Relaxed crystal structures

BeP2O6 (C2), relaxed in r2SCAN:
{"group": "C2", "cell": {"a": 8.385, "b": 4.565, "c": 5.197, "beta": 89.84}, "sites": [["Be", "2a", 0, 0.47, 0], ["P", "4c", 0.2676, 0.2703, 0.3177], ["O", "4c", 0.137, 0.2677, 0.125], ["O", "4c", 0.0731, 0.6705, 0.7714], ["O", "4c", 0.2889, 0.588, 0.4366]]}
